Relaxed structures from a DFT study of a free-standing (011) film of 8 cation layers cut from polar orthorhombic (Pca21) HfO2; polar axis c, with 1 HCl taken up on each face per 37 Å² cell

They can include metastable forms, forms that only their symmetry keeps from distorting, and reference structures, such as a clean host or a free molecule. Many lattices were held, and may come from another functional. Learned potentials proposed many of the starting structures, and made any amorphous part.

A film (2 Cl, 2 H, 16 Hf and 32 O atoms), relaxed in r2SCAN+rVV10:
52
Lattice="5.2247 0 0 0 7.1084 0 0 0 31" pbc="T T F"
Cl 4.721 6.406 6.982
H 3.415 4.818 8.452
O 1.439 1.733 9.046
O 4.14 1.71 9.038
Hf 0.193 0.096 9.145
O 3.588 4.43 9.322
O 0.991 5.218 9.406
Hf 0.205 3.308 9.556
O 4.012 6.847 10.626
Hf 2.857 1.628 10.666
O 1.391 0.09 10.946
Hf 2.453 5.362 10.946
O 1.704 3.344 11.13
O 4.437 2.883 11.22
O 3.809 5.1 12.525
Hf 5.05 7.001 12.637
O 3.308 1.053 12.714
O 1.224 5.37 12.687
Hf 0.182 3.557 12.898
O 0.745 1.57 13.224
O 4.087 3.311 14.38
Hf 2.49 1.709 14.527
O 1.514 3.584 14.507
Hf 2.823 5.196 14.457
O 4.548 6.442 14.539
O 1.9 6.876 14.99
O 3.796 1.529 16.125
O 1.199 1.795 16.277
Hf 5.073 3.375 16.355
O 3.357 4.648 16.359
Hf 0.149 7.09 16.354
O 0.747 5.119 16.732
O 4.019 6.862 17.897
Hf 2.766 1.614 18.039
O 1.396 0.03 18.096
Hf 2.421 5.302 18.079
O 4.516 2.795 18.202
O 1.832 3.327 18.505
O 3.835 5.026 19.564
O 1.24 5.344 19.901
Hf 5.01 6.935 19.867
O 3.297 1.048 19.951
Hf 0.156 3.477 20.058
O 0.741 1.521 20.413
O 3.893 3.268 21.416
Hf 2.809 5.089 21.372
Hf 2.442 1.775 21.716
O 1.438 3.553 21.716
O 4.413 6.307 21.654
O 1.824 6.781 22.152
H 0.875 6.656 22.37
Cl 2.996 1.795 24.018

A film (2 Cl, 2 H, 16 Hf and 32 O atoms), relaxed in r2SCAN+rVV10:
52
Lattice="5.2247 0 0 0 7.1084 0 0 0 31.1" pbc="T T F"
Cl 0.013 6.94 7.01
H 3.794 1.691 8.095
O 4.018 2.078 8.95
O 1.73 4.74 9.11
O 1.482 1.442 9.275
Hf 0.671 6.555 9.294
O 4.519 4.981 9.48
Hf 0.498 3.179 9.561
O 2.204 6.66 10.698
Hf 3.055 1.391 10.782
Hf 3.034 4.833 10.788
O 4.78 0.129 10.866
O 4.439 3.037 11.168
O 1.836 3.169 11.199
O 3.907 5.154 12.625
O 3.399 1.042 12.825
O 1.277 5.298 12.758
Hf 0.223 3.549 12.919
Hf 5.207 6.938 12.926
O 0.852 1.602 13.15
O 4.079 3.305 14.397
Hf 2.766 5.188 14.454
Hf 2.49 1.707 14.577
O 1.482 3.553 14.605
O 4.393 6.472 14.723
O 1.718 6.877 14.869
O 3.753 1.529 16.199
O 1.167 1.773 16.342
Hf 5.036 3.377 16.383
O 3.302 4.63 16.4
Hf 0.111 7.091 16.468
O 0.714 5.117 16.79
O 3.992 6.856 17.985
Hf 2.739 1.615 18.114
Hf 2.398 5.273 18.136
O 1.39 0.011 18.165
O 4.49 2.803 18.251
O 1.804 3.317 18.587
O 3.798 5.019 19.639
O 3.275 1.056 20.025
O 1.2 5.33 19.966
Hf 4.98 6.923 19.957
Hf 0.116 3.466 20.119
O 0.714 1.514 20.474
Hf 2.766 5.078 21.439
O 3.859 3.265 21.49
O 4.366 6.303 21.733
Hf 2.409 1.771 21.786
O 1.399 3.543 21.784
O 1.78 6.776 22.213
H 0.838 6.653 22.457
Cl 2.956 1.78 24.09

A film (2 Cl, 2 H, 16 Hf and 32 O atoms), relaxed in r2SCAN+rVV10:
52
Lattice="5.2247 0 0 0 7.1084 0 0 0 31.1" pbc="T T F"
Cl 0.591 7.099 6.995
H 4.555 1.626 8.102
O 4.668 2.062 8.962
O 2.351 4.974 9.072
O 2.046 1.513 9.262
O 5.107 5.025 9.25
Hf 1.207 6.667 9.306
Hf 1.141 3.335 9.514
Hf 3.589 1.525 10.702
Hf 3.712 5.047 10.669
O 2.632 6.787 10.852
O 5.149 7.04 10.891
O 2.565 3.33 10.996
O 5.103 3.226 11.082
O 4.149 5.136 12.732
O 4.1 1.5 12.76
O 1.433 1.548 12.865
O 1.426 5.115 12.851
Hf 0.386 6.898 13.01
Hf 0.418 3.33 13.082
Hf 2.893 1.538 14.398
Hf 2.907 5.122 14.366
O 1.889 3.337 14.582
O 1.843 6.877 14.578
O 4.401 3.321 14.678
O 4.39 6.88 14.661
O 3.432 1.55 16.437
O 3.422 5.108 16.421
O 0.754 1.552 16.521
O 0.709 5.092 16.517
Hf 4.915 3.307 16.732
Hf 4.929 6.891 16.7
Hf 2.18 5.099 18.017
Hf 2.212 1.531 18.089
O 1.172 3.314 18.247
O 1.165 6.881 18.233
O 3.724 6.93 18.338
O 3.674 3.293 18.366
O 2.721 5.203 20.017
O 0.034 5.099 20.102
O 2.675 1.389 20.208
O 5.192 1.642 20.247
Hf 4.112 3.382 20.43
Hf 4.235 6.904 20.396
Hf 1.459 5.095 21.584
Hf 1.392 1.762 21.793
O 2.717 3.404 21.848
O 0.554 6.917 21.836
O 0.248 3.455 22.026
O 3.155 6.37 22.136
H 3.267 6.805 22.997
Cl 2.003 1.332 24.105
